Relaxed structures from a DFT study of C on Si's site near the interface of nitrided SiO2 on 4H-SiC(11-20)

They can include metastable forms and reference structures, such as a clean host or a free molecule. Learned potentials proposed many of the starting structures, and made any amorphous part.

A periodic cell (C137H8N24O120Si213), relaxed in HSE06:
502
Lattice="10.6618 10.0772 0 -10.6618 10.0772 0 0.2082 1.0451 27.3764" pbc="T T T"
Si 2.637 10.242 0.618
C -7.94 12.197 0.596
C 2.726 12.207 0.584
Si 0.953 2.878 0.663
Si -0.705 5.382 0.699
Si -4.483 7.827 0.747
Si 6.206 7.804 0.737
C 6.325 9.681 0.732
Si -8.037 10.253 0.7
Si 0.952 12.958 0.661
Si -0.706 15.463 0.698
Si 4.589 5.26 0.82
Si 0.943 7.834 0.791
C -4.422 9.697 0.761
Si -2.686 10.476 0.766
Si 8.039 10.481 0.758
Si -4.403 12.923 0.817
Si 6.264 12.935 0.805
Si 4.583 15.376 0.813
Si 0.943 17.917 0.797
N -4.455 4.612 0.922
N 0.878 4.637 0.874
N 4.636 7.013 0.943
N -0.643 7.129 0.92
N -9.658 9.599 0.878
N 1.009 9.597 0.873
N -2.82 12.224 0.944
N 7.85 12.227 0.936
N -4.449 14.672 0.929
N 0.878 14.719 0.875
N -0.641 17.21 0.921
N -6.053 7.06 0.954
C 0.042 2.124 2.148
C -1.725 4.663 2.137
C 3.626 9.65 2.141
C 0.04 12.2 2.148
C -1.721 14.747 2.141
Si 0.128 0.245 2.213
Si -1.748 2.774 2.194
Si -3.495 5.284 2.216
Si 1.822 5.254 2.225
C 1.883 7.138 2.236
C -3.455 7.17 2.168
C 7.222 7.167 2.172
Si 3.653 7.741 2.228
Si -1.677 7.79 2.196
C -1.706 9.693 2.171
C 9.002 9.702 2.192
Si 0.072 10.309 2.184
Si 5.385 10.336 2.216
Si -7.092 12.76 2.242
Si 3.584 12.818 2.218
Si -1.75 12.852 2.196
C 3.582 14.716 2.242
Si 1.821 15.348 2.223
Si -3.491 15.358 2.219
C 1.881 17.227 2.241
Si -1.663 17.878 2.201
C 3.574 4.599 2.26
Si -7.03 7.778 2.27
C -7.142 9.73 2.348
Si -5.333 10.348 2.276
C -5.317 12.222 2.278
C 5.347 12.219 2.262
Si 0.936 2.693 3.737
Si -0.829 5.262 3.735
Si -4.36 7.795 3.745
Si 6.307 7.793 3.744
C -4.371 9.685 3.747
C 0.939 9.679 3.749
C 6.298 9.686 3.74
C -7.953 10.292 3.743
Si -2.594 10.322 3.746
Si 2.721 10.289 3.718
Si 8.084 10.324 3.747
C -7.971 11.979 3.744
C 2.693 12.188 3.737
Si 0.919 12.824 3.732
Si -0.824 15.372 3.736
C 0.952 4.604 3.762
C -4.375 4.657 3.771
Si 4.495 5.257 3.778
C -6.138 7.169 3.787
C -0.821 7.168 3.76
C 4.525 7.162 3.781
Si 0.963 7.784 3.763
C -9.515 9.756 3.761
C -2.598 12.226 3.765
C 8.066 12.225 3.764
Si -4.388 12.846 3.78
Si 6.274 12.841 3.774
C -4.372 14.737 3.775
C 0.939 14.717 3.76
Si 4.497 15.349 3.776
C -0.797 17.287 3.762
Si 1.004 17.905 3.769
C -7.153 9.754 5.101
Si -5.31 10.322 5.241
C 0.05 2.131 5.29
Si -1.72 2.757 5.298
C -1.72 4.645 5.279
C 3.598 4.602 5.287
Si -3.493 5.281 5.296
Si 1.831 5.255 5.29
C -3.481 7.174 5.281
C 1.848 7.157 5.292
C 7.191 7.178 5.281
Si -7.061 7.831 5.266
Si -1.707 7.793 5.289
Si 3.624 7.788 5.296
C -1.716 9.682 5.28
C 3.618 9.679 5.268
C 8.985 9.691 5.27
Si -10.546 10.323 5.282
Si 0.06 10.312 5.287
Si 5.399 10.312 5.276
C -5.28 12.209 5.295
C 0.05 12.206 5.281
C 5.381 12.207 5.294
Si -7.072 12.771 5.27
Si -1.72 12.84 5.295
Si 3.6 12.823 5.28
C -1.716 14.732 5.276
C 3.603 14.713 5.295
Si 1.83 15.348 5.291
Si -3.49 15.361 5.298
C 1.846 17.243 5.297
Si -1.696 17.882 5.291
Si 0.939 2.758 6.822
C 0.941 4.643 6.828
C -4.391 4.654 6.826
Si -0.83 5.278 6.818
Si 4.495 5.258 6.821
C -6.167 7.199 6.809
C -0.822 7.171 6.822
C 4.51 7.16 6.826
Si -4.387 7.803 6.805
Si 0.954 7.79 6.82
Si 6.287 7.794 6.812
C -9.716 9.681 6.835
C -4.417 9.689 6.79
C 0.949 9.68 6.826
C 6.29 9.683 6.808
Si -7.957 10.323 6.767
Si -2.623 10.319 6.806
Si 2.724 10.312 6.813
Si 8.072 10.319 6.813
C -7.953 12.208 6.826
C -2.616 12.213 6.827
C 2.716 12.206 6.821
C 8.047 12.213 6.83
Si -4.392 12.835 6.824
Si 0.941 12.831 6.817
Si 6.269 12.839 6.824
C -4.385 14.723 6.827
C 0.943 14.72 6.825
Si -0.828 15.357 6.819
Si 4.493 15.365 6.817
C -0.819 17.25 6.824
Si 0.953 17.872 6.824
C -3.493 7.177 8.336
C 1.845 7.169 8.349
C 7.176 7.172 8.343
Si -1.717 7.796 8.347
C -7.056 9.691 8.318
C -1.728 9.685 8.345
Si -5.282 10.32 8.334
Si 5.394 10.318 8.342
C 0.049 2.131 8.357
Si -1.726 2.757 8.365
C -1.725 4.646 8.354
C 3.606 4.643 8.358
Si -3.498 5.283 8.354
Si 1.832 5.275 8.357
Si -7.049 7.803 8.351
Si 3.62 7.792 8.358
C 3.616 9.684 8.351
C 8.947 9.685 8.355
Si 0.054 10.313 8.362
C -5.284 12.213 8.351
C 0.05 12.206 8.353
C 5.38 12.212 8.351
Si -7.06 12.832 8.361
Si -1.726 12.832 8.363
Si 3.606 12.837 8.358
C -1.722 14.721 8.353
C 3.608 14.729 8.353
Si -3.496 15.356 8.357
Si 1.832 15.354 8.355
C 1.842 17.248 8.35
Si -1.712 17.873 8.352
Si 0.058 20.393 8.37
Si 0.932 2.752 9.895
C 0.938 4.641 9.889
C -4.389 4.652 9.888
Si -0.838 5.274 9.89
Si 4.5 5.279 9.887
C -6.15 7.18 9.887
C -0.821 7.17 9.876
C 4.515 7.175 9.896
Si -4.375 7.802 9.87
Si 0.958 7.793 9.88
Si 6.29 7.799 9.875
C -9.714 9.682 9.914
C -4.387 9.689 9.863
C 0.947 9.683 9.911
C 6.281 9.687 9.872
Si -7.941 10.316 9.881
Si -2.61 10.318 9.886
Si 2.725 10.314 9.896
Si 8.057 10.318 9.891
C -7.952 12.21 9.904
C -2.621 12.211 9.9
C 2.712 12.211 9.902
C 8.042 12.211 9.902
Si -4.397 12.838 9.881
Si 0.933 12.828 9.893
Si 6.266 12.84 9.882
C -4.388 14.726 9.89
C 0.939 14.717 9.887
Si -0.837 15.349 9.891
Si 4.499 15.36 9.884
C -0.818 17.245 9.88
Si 0.958 17.87 9.882
C 0.041 2.127 11.428
C -1.738 4.639 11.433
C 3.619 4.655 11.421
Si -3.51 5.286 11.423
Si 1.834 5.266 11.416
C -3.481 7.182 11.396
C 1.854 7.173 11.399
C 7.182 7.18 11.401
Si -7.029 7.798 11.431
Si -1.695 7.799 11.408
Si 3.634 7.797 11.436
C -7.049 9.695 11.428
C -1.721 9.69 11.424
C 3.613 9.694 11.441
C 8.943 9.69 11.429
Si -5.263 10.323 11.395
Si 5.4 10.322 11.401
C -5.282 12.224 11.409
C 0.041 12.203 11.426
C 5.381 12.224 11.409
Si -7.07 12.84 11.444
Si -1.742 12.821 11.449
Si 3.593 12.841 11.444
C -1.738 14.715 11.433
C 3.62 14.733 11.419
Si 1.834 15.343 11.415
Si -3.51 15.361 11.426
C 1.854 17.25 11.399
Si -1.694 17.875 11.411
Si -1.742 2.745 11.451
Si 0.056 10.307 11.463
Si 0.058 20.384 11.466
Si -0.817 5.283 12.94
C -0.768 7.169 12.934
C -4.365 9.692 12.933
C 6.298 9.691 12.939
Si -0.817 15.359 12.94
C -0.767 17.246 12.937
Si 0.889 2.718 12.993
C 0.93 4.623 12.958
Si 4.481 5.288 12.98
C -6.104 7.171 12.995
C 4.558 7.171 13
Si -4.339 7.796 12.952
Si 1 7.788 12.951
Si 6.324 7.796 12.956
Si -7.954 10.336 12.978
Si -2.588 10.298 12.991
Si 2.708 10.336 12.986
Si 8.075 10.298 12.995
C -7.997 12.22 13.022
C -2.643 12.203 13.023
C 2.665 12.221 13.022
C 8.019 12.203 13.025
Si -4.413 12.846 12.962
Si 0.889 12.795 12.991
Si 6.25 12.847 12.962
C -4.396 14.736 13.001
C 0.93 14.699 12.957
C 6.266 14.737 12.999
Si 4.481 15.366 12.977
Si 1 17.865 12.952
C 0.952 9.676 13.063
C 0.954 19.753 13.064
N -3.332 7.138 14.245
N 2.019 7.104 14.211
N -5.441 12.217 14.234
N 5.221 12.218 14.233
N -3.331 17.214 14.249
N 2.019 17.181 14.211
N -0.089 2.002 14.303
N 3.489 4.624 14.289
N -1.649 9.577 14.325
N 9.016 9.576 14.329
Si -5.314 10.456 14.35
N -0.09 12.079 14.3
N 3.49 14.702 14.287
Si -3.418 5.383 14.443
Si 1.882 5.371 14.386
Si -1.722 7.815 14.407
Si 5.348 10.457 14.354
Si 3.643 12.952 14.45
Si 1.883 15.448 14.384
Si -3.417 15.459 14.446
Si -1.72 17.892 14.41
Si -1.668 2.767 14.515
C -1.662 4.67 14.527
Si -7.072 7.822 14.455
Si 3.589 7.822 14.459
C -7.01 9.687 14.452
C 3.651 9.687 14.46
Si -0.064 10.33 14.549
Si -1.669 12.843 14.514
Si -7.02 12.95 14.45
C -1.662 14.746 14.527
Si -0.061 20.407 14.553
H -7.523 10.044 15.354
H 3.142 10.043 15.364
O -4.326 10.115 15.571
O 6.339 10.121 15.574
O 0.918 5.162 15.702
O -1.017 7.114 15.717
O 0.919 15.238 15.701
O -1.015 17.19 15.72
O -4.202 4.948 15.786
H -2.244 12.35 15.782
H 8.418 12.351 15.784
O -4.198 15.022 15.791
Si -0.68 5.508 15.894
O -6.495 7.332 15.891
O 4.165 7.327 15.894
Si -0.679 15.583 15.893
O -7.514 12.605 15.981
O 3.15 12.607 15.98
O 0.433 9.915 16.074
O 0.439 19.993 16.078
O 4.155 4.68 17.106
O 4.152 14.762 17.104
Si -4.286 10.018 17.153
Si 6.377 10.019 17.156
Si -4.928 15.132 17.209
Si 5.731 15.136 17.204
O -1.112 5.079 17.392
Si -6.041 7.601 17.414
Si 4.622 7.598 17.416
Si -7.325 13.399 17.399
Si 3.335 13.403 17.398
O -1.111 15.154 17.391
O -5.548 9.126 17.609
O 5.117 9.122 17.606
O -2.918 9.332 17.599
O 7.746 9.336 17.6
O -4.839 6.572 17.745
O 5.823 6.568 17.749
Si 0.523 9.978 17.709
Si 0.529 20.056 17.714
O -4.257 11.493 17.757
O 6.4 11.492 17.764
O 0.412 1.447 18.135
O 1.911 3.573 18.084
O 0.406 11.522 18.131
O 1.906 13.65 18.076
O -4.258 14.081 18.227
O 6.404 14.084 18.219
O -8.723 9.422 18.279
O 1.936 9.421 18.265
O 3.415 7.336 18.454
O -6.438 12.584 18.491
O 4.222 12.593 18.492
O 3.415 17.413 18.451
O -0.605 9.165 18.553
O -0.602 19.246 18.556
Si -4.833 12.648 18.696
Si 5.828 12.655 18.696
Si 0.946 2.671 19.019
Si -0.79 5.034 18.973
Si -2.152 9.289 19.011
Si 8.513 9.296 19.013
Si 0.943 12.748 19.012
Si -0.79 15.109 18.971
O 0.434 6.043 19.32
Si -7.924 8.496 19.345
Si 2.735 8.502 19.337
O 0.436 16.115 19.32
O -0.348 3.546 19.417
O -0.351 13.621 19.415
O -2.774 8.029 19.803
O -2.769 18.113 19.807
O -2.046 5.502 19.889
O -2.41 10.593 19.947
O 8.253 10.601 19.945
O -2.046 15.583 19.886
O -6.724 9.286 20.077
O 3.934 9.303 20.061
O -4.357 12.415 20.204
O 6.309 12.43 20.204
O -8.879 12.265 20.311
O 1.788 12.266 20.299
O 1.781 7.903 20.5
O 1.786 17.967 20.506
Si 0.654 6.785 20.744
Si 0.657 16.851 20.747
Si -2.233 6.863 20.766
Si -2.229 16.944 20.765
Si -3.467 11.294 20.959
Si 7.197 11.306 20.957
O -0.767 7.397 21.231
O -0.762 17.469 21.233
O 6.126 10.181 21.445
Si -6.11 9.783 21.481
Si 4.55 9.787 21.468
O -4.531 10.165 21.453
O -6.928 11.123 21.817
O 3.716 11.112 21.827
Si -8.317 11.923 21.77
Si 2.335 11.925 21.764
O 1.028 5.716 21.906
O 1.025 15.777 21.906
O -3.199 6.615 22.027
O -3.195 16.698 22.026
O -2.624 12.056 22.116
O 8.044 12.064 22.113
O 4.316 8.601 22.538
O -9.471 11.054 22.515
O 1.162 11.073 22.498
O -6.355 8.612 22.567
O 2.667 13.244 22.646
O -0.979 4.127 22.674
O -7.997 13.243 22.655
O -0.99 14.195 22.667
O -3.667 14.306 22.949
Si -2.35 13.359 23.046
O 7.006 14.306 22.971
Si -2.336 3.284 23.052
Si 0.182 5.171 23.179
Si 0.175 15.23 23.175
Si -3.82 5.81 23.303
Si -3.82 15.885 23.293
O -5.356 6.324 23.565
O 5.31 6.327 23.556
Si 4.942 7.9 23.845
Si -5.717 7.9 23.863
O -0.478 6.381 23.993
O -0.475 16.442 23.993
O -4.254 8.523 24.073
O 6.392 8.547 24.078
Si -9.62 10.865 24.113
Si 1.019 10.862 24.094
Si 2.324 3.413 24.216
O 1.224 4.575 24.249
Si 2.327 13.477 24.209
O 1.204 14.617 24.247
O 1.895 9.599 24.545
O -0.526 10.749 24.481
O 10.156 10.711 24.478
O -8.696 9.649 24.593
O 8.593 12.847 24.569
O -2.103 12.864 24.574
O -2.965 6.004 24.674
O -2.966 16.07 24.666
O 1.665 12.145 24.838
O -9.029 12.177 24.85
O -3.113 10.523 25.01
O 7.575 10.52 25.046
Si -1.559 6.67 25.136
O 3.998 8.236 25.129
O -1.777 8.267 25.096
O -7.057 13.827 25.122
O 3.6 13.846 25.115
Si -1.561 16.737 25.13
O -1.777 18.334 25.069
O -6.629 8.252 25.169
Si -3.234 8.94 25.224
Si 7.433 8.933 25.221
Si -1.791 11.418 25.212
Si 8.908 11.406 25.216
Si -7.777 9.192 25.837
Si 2.844 9.178 25.78
O -1.118 6.124 26.595
O 6.903 8.399 26.642
O 3.39 10.488 26.632
Si 4.045 14.084 26.645
O -1.121 16.206 26.595
O -3.775 8.436 26.651
O -7.229 10.47 26.748
Si -6.619 14.059 26.655
H 0.427 3.615 26.8
O 1.892 8.37 26.81
O -1.557 11.39 26.803
O 9.178 11.412 26.802
H 0.422 13.696 26.799
O 1.896 18.449 26.819
O 4.111 5.606 26.887
O -5.069 13.543 26.865
O 5.595 13.563 26.853
O 4.113 15.71 26.879
H -4.737 11.083 27.237
H 6.009 11.078 27.211

A periodic cell (C137H8N24O120Si213, charge -1, net moment 1 μB), relaxed in HSE06:
502
Lattice="10.6618 10.0772 0 -10.6618 10.0772 0 0.2082 1.0451 27.3764" pbc="T T T"
Si -7.97 10.189 0.592
Si 2.647 10.225 0.626
C -7.938 12.165 0.593
C 2.735 12.184 0.586
Si 0.97 2.854 0.674
Si -0.694 5.369 0.701
Si -4.445 7.795 0.714
Si 6.21 7.78 0.749
C -4.268 9.667 0.678
C 6.34 9.657 0.742
Si -2.602 10.471 0.723
Si 0.964 12.951 0.66
Si -0.695 15.461 0.703
Si 4.588 5.224 0.837
Si 0.954 7.818 0.8
Si 8.063 10.453 0.767
Si -4.396 12.897 0.813
Si 6.285 12.893 0.808
Si 4.619 15.325 0.789
Si 0.955 17.919 0.791
N -4.424 4.559 0.916
N 0.886 4.622 0.878
N -5.99 6.971 0.903
N -0.631 7.117 0.922
N -9.632 9.59 0.88
N 1.025 9.58 0.882
N -2.796 12.219 0.927
N 7.871 12.196 0.944
N -4.443 14.651 0.933
N 0.887 14.71 0.872
N -0.634 17.203 0.925
N 4.64 6.984 0.957
C -6.915 9.571 1.905
C -1.715 4.649 2.139
C 3.636 9.633 2.147
C 0.05 12.193 2.147
C -1.712 14.741 2.144
Si 0.179 0.24 2.227
C 0.058 2.121 2.169
Si -1.733 2.758 2.202
Si 1.829 5.231 2.233
Si -3.487 5.267 2.209
C 1.892 7.121 2.244
C -3.44 7.153 2.163
C 7.231 7.154 2.18
Si 3.659 7.722 2.236
Si -6.981 7.788 2.16
Si -1.671 7.784 2.193
C -1.678 9.688 2.167
C 9.03 9.695 2.205
Si -5.288 10.282 2.151
Si 0.089 10.301 2.191
Si 5.395 10.317 2.223
Si -1.744 12.846 2.191
Si 3.593 12.806 2.217
C 3.594 14.697 2.227
Si -3.487 15.342 2.221
Si 1.838 15.354 2.212
C 1.906 17.228 2.225
Si -1.648 17.872 2.208
C 3.572 4.549 2.279
C -5.307 12.175 2.262
C 5.356 12.198 2.266
Si -7.101 12.664 2.263
Si -0.833 5.265 3.738
Si -4.368 7.795 3.727
Si 6.311 7.781 3.748
C -4.382 9.68 3.716
C 6.303 9.675 3.748
Si -2.603 10.315 3.728
Si 2.729 10.281 3.722
C 2.698 12.181 3.738
Si 0.925 12.825 3.728
Si -0.814 15.375 3.735
Si 0.915 2.718 3.77
C 0.942 4.617 3.776
C -4.376 4.653 3.767
Si 4.494 5.238 3.783
C 4.529 7.149 3.79
C -6.145 7.183 3.753
C -0.82 7.168 3.762
Si 0.966 7.776 3.767
C 0.95 9.672 3.756
C -9.55 9.78 3.84
Si 8.09 10.317 3.754
C -2.597 12.219 3.759
C 8.067 12.22 3.772
Si -4.395 12.822 3.764
Si 6.276 12.837 3.774
C -4.372 14.72 3.776
C 0.948 14.717 3.755
Si 4.496 15.362 3.758
C -0.782 17.292 3.769
Si 1.031 17.923 3.761
C -8.02 11.993 3.851
C -8.189 10.47 4.177
Si -7.069 7.853 5.24
C -7.196 9.784 5.179
Si -5.338 10.328 5.213
Si 0.072 0.25 5.321
C 0.028 2.136 5.317
Si -1.732 2.761 5.309
C -1.728 4.649 5.284
C 3.597 4.618 5.309
Si -3.5 5.286 5.291
Si 1.828 5.261 5.301
C -3.487 7.176 5.275
C 1.848 7.16 5.301
C 7.192 7.169 5.287
Si -1.714 7.795 5.285
Si 3.627 7.784 5.301
C -1.721 9.684 5.274
C 3.622 9.675 5.274
C 8.954 9.688 5.299
Si 0.057 10.311 5.284
Si 5.401 10.309 5.28
C -5.29 12.214 5.293
C 0.051 12.205 5.278
C 5.381 12.205 5.297
Si -7.08 12.8 5.309
Si -1.722 12.837 5.286
Si 3.602 12.827 5.276
C -1.713 14.73 5.275
C 3.606 14.717 5.287
Si -3.491 15.352 5.296
Si 1.834 15.355 5.284
C 1.847 17.248 5.298
Si -1.694 17.881 5.294
Si 0.931 2.762 6.837
C 0.936 4.648 6.838
C -4.398 4.658 6.826
Si -0.836 5.282 6.819
Si 4.497 5.266 6.832
C -6.176 7.211 6.8
C -0.826 7.175 6.823
C 4.51 7.165 6.837
Si -4.396 7.811 6.793
Si 0.95 7.793 6.822
Si 6.286 7.793 6.815
C -4.432 9.697 6.778
C 0.946 9.683 6.828
C 6.279 9.683 6.821
Si -7.968 10.332 6.824
Si -2.635 10.32 6.796
Si 2.722 10.314 6.812
Si 8.053 10.321 6.827
C -2.619 12.214 6.824
C 2.715 12.208 6.82
C 8.035 12.216 6.843
Si -4.397 12.833 6.819
Si 0.94 12.834 6.812
Si 6.262 12.844 6.827
C -4.387 14.723 6.831
C 0.944 14.723 6.823
Si -0.828 15.358 6.816
Si 4.487 15.377 6.808
C -0.821 17.25 6.831
Si 0.952 17.877 6.825
C -9.729 9.685 6.863
C -7.96 12.217 6.862
C -3.5 7.183 8.333
C 7.174 7.173 8.35
Si -7.052 7.809 8.35
Si -1.723 7.8 8.344
C -1.734 9.689 8.343
Si -5.29 10.323 8.332
Si 5.385 10.321 8.347
C 0.041 2.135 8.374
Si -1.733 2.761 8.372
C -1.731 4.65 8.358
C 3.604 4.65 8.371
Si -3.505 5.289 8.351
Si 1.829 5.28 8.362
C 1.841 7.174 8.355
Si 3.616 7.797 8.363
C -7.062 9.694 8.362
C 3.609 9.687 8.357
C 8.938 9.688 8.369
Si 0.048 10.317 8.359
C -5.288 12.216 8.354
C 0.048 12.21 8.352
C 5.374 12.215 8.356
Si -7.063 12.839 8.378
Si -1.729 12.834 8.358
Si 3.601 12.842 8.356
C -1.723 14.723 8.355
C 3.606 14.734 8.351
Si -3.497 15.357 8.357
Si 1.83 15.358 8.352
C 1.84 17.251 8.355
Si -1.714 17.875 8.355
Si 0.049 20.395 8.386
Si 0.927 2.756 9.905
C 0.934 4.646 9.897
C -4.393 4.655 9.89
Si -0.842 5.278 9.891
Si 4.499 5.284 9.894
C -6.153 7.182 9.89
C -0.825 7.174 9.878
C 4.512 7.18 9.903
Si -4.379 7.805 9.867
Si 0.953 7.797 9.881
Si 6.287 7.802 9.878
C -9.719 9.686 9.931
C -4.39 9.693 9.865
C 0.941 9.687 9.913
C 6.275 9.69 9.879
Si -7.944 10.319 9.906
Si -2.613 10.321 9.883
Si 2.718 10.318 9.897
Si 8.05 10.321 9.898
C -7.956 12.215 9.922
C -2.623 12.214 9.902
C 2.708 12.215 9.904
C 8.035 12.215 9.912
Si -4.399 12.841 9.881
Si 0.929 12.832 9.891
Si 6.261 12.844 9.884
C -4.39 14.73 9.894
C 0.937 14.72 9.888
Si -0.839 15.352 9.89
Si 4.496 15.364 9.882
C -0.821 17.248 9.886
Si 0.956 17.874 9.884
C 0.036 2.13 11.439
C -1.742 4.643 11.437
C 3.617 4.659 11.43
Si -3.514 5.289 11.423
Si 1.832 5.27 11.42
C -3.484 7.185 11.397
C 1.85 7.177 11.403
C 7.18 7.184 11.406
Si -7.031 7.801 11.432
Si -1.698 7.802 11.407
Si 3.631 7.801 11.439
C -7.051 9.698 11.449
C -1.724 9.694 11.426
C 3.608 9.699 11.445
C 8.938 9.693 11.438
Si -5.266 10.326 11.397
Si 5.395 10.326 11.404
C -5.284 12.227 11.413
C 0.038 12.207 11.427
C 5.376 12.227 11.414
Si -1.745 12.824 11.448
Si 3.588 12.845 11.443
C -1.74 14.719 11.436
C 3.617 14.736 11.42
Si 1.832 15.346 11.414
Si -3.511 15.365 11.426
C 1.852 17.253 11.404
Si -1.696 17.878 11.414
Si -1.747 2.748 11.455
Si 0.052 10.31 11.462
Si -7.073 12.844 11.453
Si 0.053 20.387 11.475
Si -0.82 5.287 12.941
C -0.771 7.173 12.936
C -4.367 9.695 12.936
C 6.293 9.695 12.943
Si -0.818 15.363 12.941
C -0.769 17.249 12.942
Si 0.886 2.722 13
C 0.927 4.627 12.963
Si 4.479 5.292 12.984
C -6.105 7.173 12.997
C 4.556 7.175 13.004
Si -4.341 7.799 12.951
Si 0.997 7.792 12.953
Si 6.321 7.799 12.958
Si -7.956 10.339 12.992
Si -2.59 10.301 12.991
Si 2.703 10.34 12.987
Si 8.07 10.301 13
C -8 12.223 13.033
C -2.645 12.206 13.025
C 2.661 12.224 13.024
C 8.014 12.206 13.031
Si -4.414 12.849 12.962
Si 0.886 12.798 12.991
Si 6.246 12.85 12.964
C -4.397 14.74 13.004
C 0.928 14.702 12.958
C 6.263 14.74 13.001
Si 4.479 15.368 12.976
Si 0.999 17.868 12.955
C 0.949 9.68 13.065
C 0.951 19.756 13.074
N -3.335 7.14 14.247
N 2.016 7.109 14.216
N -5.442 12.221 14.237
N 5.218 12.221 14.238
N 2.018 17.183 14.216
N -0.093 2.006 14.311
N 3.487 4.629 14.296
N -1.65 9.58 14.327
N 9.011 9.579 14.335
N -0.091 12.082 14.303
N 3.488 14.704 14.289
N -3.333 17.218 14.253
Si -3.42 5.386 14.443
Si 1.88 5.376 14.388
Si -1.724 7.819 14.407
Si -5.314 10.46 14.351
Si 5.343 10.46 14.355
Si 3.639 12.954 14.448
Si -3.417 15.462 14.444
Si 1.881 15.451 14.384
Si -1.722 17.895 14.413
Si -1.672 2.77 14.519
C -1.664 4.673 14.529
Si -7.071 7.823 14.456
Si 3.587 7.827 14.46
C -7.009 9.688 14.465
C 3.647 9.692 14.463
Si -0.065 10.333 14.549
Si -1.67 12.846 14.514
Si -7.02 12.955 14.454
C -1.662 14.749 14.529
Si -0.066 20.41 14.555
H -7.516 10.041 15.372
H 3.137 10.047 15.367
O -4.32 10.127 15.571
O 6.333 10.121 15.577
O 0.915 5.168 15.706
O -1.021 7.118 15.72
O 0.919 15.241 15.702
O -1.018 17.191 15.724
O -4.196 4.946 15.791
H -2.245 12.354 15.784
H 8.414 12.359 15.79
O -4.198 15.024 15.79
Si -0.683 5.512 15.894
O -6.491 7.322 15.888
O 4.165 7.333 15.896
Si -0.679 15.585 15.895
O -7.508 12.608 15.986
O 3.147 12.608 15.98
O 0.437 9.915 16.074
O 0.436 19.994 16.078
O 4.156 4.689 17.107
O 4.158 14.76 17.105
Si -4.286 10.019 17.152
Si 6.378 10.018 17.157
Si -4.926 15.136 17.206
Si 5.737 15.133 17.207
O -1.116 5.083 17.392
Si -6.038 7.596 17.409
Si 4.624 7.6 17.416
Si -7.324 13.409 17.399
Si 3.339 13.402 17.396
O -1.104 15.155 17.395
O -5.547 9.121 17.596
O 5.118 9.124 17.613
O -2.92 9.332 17.598
O 7.747 9.332 17.6
O -4.835 6.569 17.748
O 5.829 6.573 17.747
Si 0.529 9.975 17.708
Si 0.53 20.058 17.71
O -4.266 11.49 17.765
O 6.407 11.492 17.764
O 0.417 1.448 18.133
O 1.905 3.584 18.069
O 0.42 11.52 18.13
O 1.911 13.654 18.076
O -4.254 14.083 18.22
O 6.406 14.081 18.226
O -8.722 9.419 18.266
O 1.935 9.408 18.272
O 3.417 17.41 18.446
O 3.42 7.329 18.455
O -0.604 9.167 18.549
O -6.439 12.599 18.495
O 4.225 12.587 18.488
O -0.599 19.246 18.554
Si 5.83 12.65 18.698
Si -4.833 12.655 18.697
Si 0.951 2.678 19.011
Si -0.789 5.034 18.971
Si -2.15 9.294 19.009
Si 8.516 9.293 19.011
Si 0.954 12.746 19.013
Si -0.779 15.108 18.975
O 0.438 6.038 19.318
Si -7.92 8.499 19.334
Si 2.736 8.489 19.343
O 0.448 16.111 19.326
O -0.349 3.544 19.411
O -0.342 13.617 19.416
O -2.764 8.035 19.807
O -2.76 18.109 19.805
O -2.042 5.506 19.889
O -2.407 10.602 19.934
O 8.258 10.6 19.941
O -2.035 15.581 19.889
O -6.717 9.302 20.045
O 3.933 9.291 20.066
O -4.35 12.432 20.203
O 6.305 12.417 20.205
O -8.852 12.284 20.288
O 1.805 12.263 20.292
O 1.792 7.88 20.508
O 1.795 17.973 20.499
Si 0.66 6.766 20.751
Si -2.224 6.867 20.769
Si -2.219 16.942 20.767
Si 0.669 16.855 20.751
Si -3.46 11.306 20.951
Si 7.198 11.295 20.956
O -0.755 7.394 21.232
O -0.752 17.472 21.231
O -4.529 10.178 21.434
O 6.138 10.156 21.435
Si -6.105 9.78 21.458
Si 4.559 9.775 21.469
O -6.942 11.102 21.816
O 3.748 11.118 21.814
Si -8.323 11.917 21.755
Si 2.357 11.915 21.756
O 1.021 5.684 21.902
O 1.041 15.788 21.913
O -3.189 6.624 22.029
O -3.186 16.698 22.026
O -2.607 12.061 22.101
O 8.034 12.05 22.118
O -9.51 11.056 22.449
O -6.332 8.582 22.509
O 4.32 8.595 22.542
O 1.198 11.037 22.476
O 2.67 13.233 22.642
O -0.984 4.095 22.676
O -7.992 13.224 22.653
O -0.966 14.197 22.665
O -3.645 14.305 22.945
O 6.999 14.306 22.94
Si -2.327 13.358 23.042
Si -2.353 3.274 23.055
Si 0.182 5.134 23.181
Si 0.195 15.233 23.184
Si -3.815 5.806 23.295
Si -3.807 15.881 23.295
O -5.346 6.323 23.55
O 5.318 6.314 23.548
Si -5.729 7.895 23.838
Si 4.947 7.886 23.848
O -0.47 6.348 23.989
Si -9.685 10.828 24.042
O -0.464 16.441 23.999
O 6.4 8.525 24.077
O -4.287 8.555 24.086
Si 1.03 10.836 24.072
Si 2.317 3.363 24.22
O 1.216 4.527 24.248
Si 2.334 13.46 24.209
O 1.232 14.62 24.248
O -0.522 10.718 24.418
O 10.084 10.737 24.399
O -8.848 9.536 24.478
O 1.909 9.585 24.544
O -2.076 12.849 24.559
O 8.532 12.853 24.583
O -2.958 5.983 24.664
O -2.953 16.068 24.665
O -9.052 12.111 24.796
O 1.646 12.133 24.816
O -1.769 8.251 25.027
Si -1.554 6.656 25.127
O -6.714 8.22 25.084
O 4.005 8.222 25.131
O -3.074 10.513 25.051
O 7.538 10.511 25.058
O -7.079 13.788 25.138
O 3.618 13.786 25.112
Si -1.55 16.739 25.137
O -1.776 18.335 25.074
Si -3.221 8.925 25.216
Si 7.427 8.921 25.232
Si -1.745 11.408 25.204
Si 8.869 11.405 25.21
Si -7.874 9.175 25.724
Si 2.853 9.166 25.787
O -7.359 10.525 26.481
O -1.11 6.13 26.591
O -3.716 8.358 26.631
O 6.897 8.377 26.647
O 3.4 10.477 26.632
Si 4.066 14.032 26.645
O -1.113 16.202 26.597
Si -6.622 14.035 26.67
H 0.421 3.596 26.821
O 1.9 8.359 26.813
O -1.426 11.435 26.777
O 9.176 11.383 26.788
H 0.438 13.687 26.797
O 1.871 18.448 26.79
O 4.114 5.587 26.892
O -5.062 13.532 26.854
O 5.614 13.504 26.858
O 4.144 15.653 26.859
H -4.625 11.056 27.18
H 6.031 11.058 27.22
